Relaxed structures: MgMn2Cl6

Sheets with different numbers of layers were taken from layered MgMn2Cl6, stacked as in the bulk. Each sheet stands free in vacuum, and its atoms and in-plane lattice relaxed.

MgMn2Cl6 (C2/m), spin-polarized, not the ground state, relaxed in vdW-DF2 (VASP):
{"group": "C2/m", "cell": {"a": 15.993, "b": 3.754, "c": 7.307, "beta": 100.89}, "sites": [["Cl", "4i", 0.0012, 0.5, 0.238], ["Cl", "4i", 0.1619, 0, 0.0868], ["Cl", "4i", 0.169, 0, 0.5778], ["Mg", "2a", 0, 0, 0], ["Mn", "4i", 0.1656, 0.5, 0.3325]]}

A sheet of MgMn2Cl6 (C2/m), 1 layer, spin-polarized, not the ground state, relaxed in r2SCAN+rVV10 (our DFT code):
9
Lattice="3.6492 0 0 -1.8246 9.4853 0 0 0 15.7995" pbc="T T F"
Cl 0 2.085 6.516
Cl 1.825 5.268 6.503
Cl 0 8.456 6.523
Mg 0 0 7.9
Mn 1.825 3.153 7.904
Mn 0 6.332 7.896
Cl 1.825 1.029 9.277
Cl 0 4.218 9.296
Cl 1.825 7.4 9.283

A sheet of MgMn2Cl6 (C2/m), 1 layer, spin-polarized, not the ground state, relaxed in rVV10 (our DFT code):
9
Lattice="3.6826 0 0 -1.8413 9.5684 0 0 0 15.7995" pbc="T T F"
Cl 0 2.103 6.504
Cl 1.841 5.313 6.49
Cl 0 8.532 6.509
Mg 0 0 7.9
Mn 1.841 3.179 7.906
Mn 0 6.39 7.893
Cl 1.841 1.036 9.29
Cl 0 4.255 9.309
Cl 1.841 7.465 9.295

A sheet of MgMn2Cl6 (C2/m), 1 layer, spin-polarized, not the ground state, relaxed in vdW-DF2 (VASP):
9
Lattice="3.7426 0 0 -1.8713 9.7342 0 0 0 15.7995" pbc="T T F"
Cl 0 2.127 6.505
Cl 1.871 5.403 6.477
Cl 0 8.693 6.506
Mg 0 0 7.9
Mn 1.871 3.23 7.915
Mn 0 6.504 7.885
Cl 1.871 1.041 9.294
Cl 0 4.332 9.322
Cl 1.871 7.607 9.294

A sheet of MgMn2Cl6 (C2/m), 2 layers, spin-polarized, not the ground state, relaxed in r2SCAN+rVV10 (our DFT code):
18
Lattice="3.6506 0 0 -1.8253 9.4887 0 0 0 21.5772" pbc="T T F"
Cl 0 2.085 6.483
Cl 1.825 5.27 6.472
Cl 0 8.459 6.491
Mg 0 0 7.867
Mn 1.825 3.154 7.87
Mn 0 6.334 7.865
Cl 1.825 1.03 9.242
Cl 1.825 7.403 9.249
Cl 0 4.218 9.259
Cl 0 0.002 12.318
Cl 1.825 3.191 12.336
Cl 0 6.306 12.328
Mn 1.825 1.067 13.707
Mg 0 4.221 13.711
Mn 1.825 7.375 13.712
Cl 0 2.135 15.094
Cl 1.825 5.251 15.086
Cl 0 8.439 15.106

A sheet of MgMn2Cl6 (C2/m), 2 layers, spin-polarized, not the ground state, relaxed in rVV10 (our DFT code):
18
Lattice="3.6849 0 0 -1.8425 9.574 0 0 0 21.5772" pbc="T T F"
Cl 0 2.103 6.49
Cl 1.842 5.317 6.479
Cl 0 8.536 6.497
Mg 0 0 7.885
Mn 1.842 3.18 7.891
Mn 0 6.393 7.882
Cl 1.842 1.038 9.272
Cl 0 4.256 9.289
Cl 1.842 7.47 9.279
Cl 0 0.003 12.288
Cl 1.842 3.221 12.305
Cl 0 6.363 12.298
Mn 1.842 1.079 13.686
Mg 0 4.259 13.693
Mn 1.842 7.44 13.695
Cl 0 2.155 15.087
Cl 1.842 5.297 15.08
Cl 0 8.516 15.098

A sheet of MgMn2Cl6 (C2/m), 2 layers, spin-polarized, not the ground state, relaxed in vdW-DF2 (VASP):
18
Lattice="3.7454 0 0 -1.8727 9.741 0 0 0 21.5772" pbc="T T F"
Cl 0 2.126 6.419
Cl 1.873 5.408 6.392
Cl 0 8.699 6.426
Mg 0 0 7.818
Mn 1.873 3.232 7.825
Mn 0 6.508 7.801
Cl 1.873 1.044 9.209
Cl 0 4.333 9.231
Cl 1.873 7.611 9.211
Cl 0 0 12.347
Cl 1.873 3.289 12.368
Cl 0 6.463 12.366
Mn 1.873 1.101 13.752
Mg 0 4.333 13.759
Mn 1.873 7.566 13.776
Cl 0 2.207 15.158
Cl 1.873 5.375 15.152
Cl 0 8.666 15.186
